Relaxed crystal structures

Cd3O2Cl2 (P21/c), relaxed in r2SCAN+rVV10:
{"group": "P2_1/c", "cell": {"a": 6.125, "b": 6.56, "c": 6.886, "beta": 100.99}, "sites": [["Cd", "2b", 0.5, 0, 0], ["Cd", "4e", 0.053, 0.1597, 0.1858], ["O", "4e", 0.1648, 0.1114, 0.9018], ["Cl", "4e", 0.3481, 0.8558, 0.3255]]}

Zn3Te2Br2 (Cm), relaxed in r2SCAN+rVV10:
{"group": "Cm", "cell": {"a": 18.143, "b": 4.189, "c": 13.822, "beta": 128.87}, "sites": [["Zn", "2a", 0.25, 0, 0.75], ["Zn", "2a", 0.3556, 0.5, 0.611], ["Zn", "2a", 0.2446, 0.5, 0.2505], ["Zn", "2a", 0.1206, 0.5, 0.891], ["Zn", "2a", 0.8783, 0.5, 0.1234], ["Zn", "2a", -0.002, 0.5, 0.5074], ["Te", "2a", 0.3449, 0.5, 0.7874], ["Te", "2a", 0.4622, 0, 0.6588], ["Te", "2a", 0.3431, 0, 0.2811], ["Te", "2a", 0.2126, 0, 0.9067], ["Br", "2a", 0.9673, 0, 0.1603], ["Br", "2a", 0.0878, 0, 0.526], ["Br", "2a", 0.092, 0.5, 0.0421], ["Br", "2a", 0.209, 0.5, 0.3938]]}

Zn3Te2Br2 (P-4m2), relaxed in r2SCAN+rVV10:
{"group": "P-4m2", "cell": {"a": 4.187, "c": 11.328}, "sites": [["Zn", "1a", 0, 0, 0], ["Zn", "2f", 0.5, 0.5, 0.2732], ["Te", "2g", 0, 0.5, 0.1375], ["Br", "2g", 0, 0.5, 0.6087]]}

Zn3S2F2 (P42/nmc), relaxed in r2SCAN+rVV10:
{"group": "P4_2/nmc", "origin": 1, "cell": {"a": 3.681, "c": 16.157}, "sites": [["Zn", "2a", 0, 0, 0], ["Zn", "4c", 0, 0, 0.3279], ["S", "4d", 0, 0.5, 0.086], ["F", "4d", 0, 0.5, 0.2767]]}

Zn3S2F2 (I-4m2), relaxed in r2SCAN+rVV10:
{"group": "I-4m2", "cell": {"a": 3.901, "c": 30.613}, "sites": [["Zn", "2a", 0, 0, 0], ["Zn", "4e", 0, 0, 0.4154], ["Zn", "4e", 0, 0, 0.1664], ["Zn", "2c", 0, 0.5, 0.25], ["S", "4f", 0, 0.5, 0.0423], ["S", "4f", 0, 0.5, 0.8733], ["F", "4f", 0, 0.5, 0.1836], ["F", "4e", 0, 0, 0.235]]}

Cd3S2F2 (P42/nmc), relaxed in r2SCAN+rVV10:
{"group": "P4_2/nmc", "origin": 1, "cell": {"a": 3.968, "c": 17.695}, "sites": [["Cd", "2a", 0, 0, 0], ["Cd", "4c", 0, 0, 0.3236], ["S", "4d", 0, 0.5, 0.0877], ["F", "4d", 0, 0.5, 0.2654]]}

Zn3S2F2 (C2/c), relaxed in r2SCAN+rVV10:
{"group": "C2/c", "cell": {"a": 5.379, "b": 5.379, "c": 15.827, "beta": 96.29}, "sites": [["Zn", "4e", 0, 0.17, 0.25], ["Zn", "8f", 0.056, 0.3326, 0.9175], ["S", "8f", 0.2217, 0.0812, 0.6651], ["F", "8f", 0.2142, 0.4524, 0.0368]]}

Zn3S2F2 (C2), relaxed in r2SCAN+rVV10:
{"group": "C2", "cell": {"a": 5.396, "b": 5.337, "c": 15.927, "beta": 96.57}, "sites": [["Zn", "2a", 0, 0, 0], ["Zn", "2b", 0, 0.3359, 0.5], ["Zn", "4c", 0.0571, 0.8363, 0.6697], ["Zn", "4c", 0.1161, 0.3322, 0.8365], ["S", "4c", 0.1627, 0.5847, 0.2457], ["S", "4c", 0.2215, 0.086, 0.4151], ["F", "4c", 0.1521, 0.1159, 0.1198], ["F", "4c", 0.2346, 0.7196, 0.0414]]}
